Relaxed structures from a DFT study of gaseous NbOBr; name: bromooxoniobium

They can include metastable forms and fragments. An ion may have rearranged or come apart. Learned potentials proposed many of the starting structures.

The neutral form of NbOBr (1 Br, 1 Nb and 1 O atoms, triplet), relaxed in ωB97X-D3(BJ):
3
pbc="F F F"
Nb -0.567 0.217 -0.42
O -0.831 -1.431 -0.266
Br 1.399 1.214 0.687

The cation of NbOBr (1 Br, 1 Nb and 1 O atoms, charge +1, doublet), relaxed in ωB97X-D3(BJ):
3
pbc="F F F"
Nb -0.591 0.205 -0.478
O -0.678 -1.392 -0.111
Br 1.269 1.187 0.589

The anion of NbOBr (1 Br, 1 Nb and 1 O atoms, charge -1, quartet), relaxed in ωB97X-D3(BJ):
3
pbc="F F F"
Nb -0.51 0.173 -0.361
O -1.035 -1.464 -0.411
Br 1.545 1.291 0.772
